Relaxed surfaces of YAlS3 (Pnma)

Miller indices refer to the conventional cell with roughly a = 6.8 Å, b = 9.1 Å, c = 6.3 Å. A slab's termination, or an adsorbate's site, needn't be the most stable one. Unless it was free, the lattice is the bulk crystal's, which may come from another functional.

A (121) slab (16 Al, 48 S and 16 Y atoms), relaxed in r2SCAN with the first 32 atoms held:
80
Lattice="9.2351 0 0 -0.763 12.9062 0 0 0 28.8185" pbc="T T F"
S 0.143 11.113 11.997
Y 0.028 8.269 12.354
Y 4.341 8.033 12.586
S 5.142 5.393 12.742
Al 2.881 4.592 12.796
Al 7.499 4.592 12.796
Al 2.5 11.045 12.796
Al 7.117 11.045 12.796
S 0.62 3.792 12.851
Y 1.421 1.151 13.007
Y 5.734 0.916 13.239
S 4.856 10.977 13.596
S 8.261 0.226 13.917
S 3.682 2.587 14.035
S 2.08 9.036 14.039
S 8.167 6.49 14.102
S 1.831 12.319 14.716
S 7.079 3.316 14.784
S 7.919 9.773 14.78
S 2.5 5.677 14.902
S 5.142 7.832 15.223
Y 5.027 4.987 15.58
Y 0.105 4.751 15.812
Al 3.262 1.311 16.022
Al 7.88 1.311 16.022
S 0.906 2.111 15.968
Al 2.881 7.764 16.022
Al 7.499 7.764 16.022
S 5.619 0.51 16.077
Y 5.657 10.776 16.233
Y 0.735 10.54 16.465
S 0.62 7.696 16.822
S 7.082 12.716 7.62
S 7.874 3.457 8.256
S 6.689 9.605 8.316
S 2.06 12.104 8.383
S 5.14 1.608 8.74
Y 4.838 11.659 8.834
Al 7.575 1.388 9.172
Y -0.469 11.308 9.232
S 4.584 6.876 9.418
S 0.508 8.597 9.402
Al 3.068 1.056 9.662
Al 6.585 7.948 9.747
Y 5.656 4.201 9.791
Al 2.567 8.022 9.923
S 0.708 1.235 10.195
Y 0.386 3.953 10.166
S 3.084 3.509 10.509
S 7.786 5.983 10.634
S 3.488 9.874 10.817
S 6.357 12.354 10.899
S 7.004 2.723 11.513
S 2.035 6.553 11.593
S 3.65 0.173 11.7
S 6.741 8.89 11.812
S 3.257 9.92 17.007
S 7.112 5.73 17.118
S 7.963 12.256 17.225
S 3.757 3.18 17.305
S 3.641 6.455 17.919
S 6.51 8.935 18.001
S 2.212 12.826 18.184
S 7.677 2.394 18.31
S 0.818 4.668 18.624
Y 1.14 1.95 18.653
Al 7.431 10.787 18.895
Y 5.105 1.701 19.028
Al 3.413 10.861 19.072
Al 7.693 4.847 19.157
S 0.255 10.212 19.416
S 5.415 11.933 19.4
Al 3.186 4.515 19.646
Y 1.232 7.501 19.587
Y 5.16 7.15 19.985
S 5.621 4.295 20.079
S 7.938 6.705 20.436
S 3.309 9.204 20.502
S 2.888 2.446 20.562
S 2.916 6.093 21.199
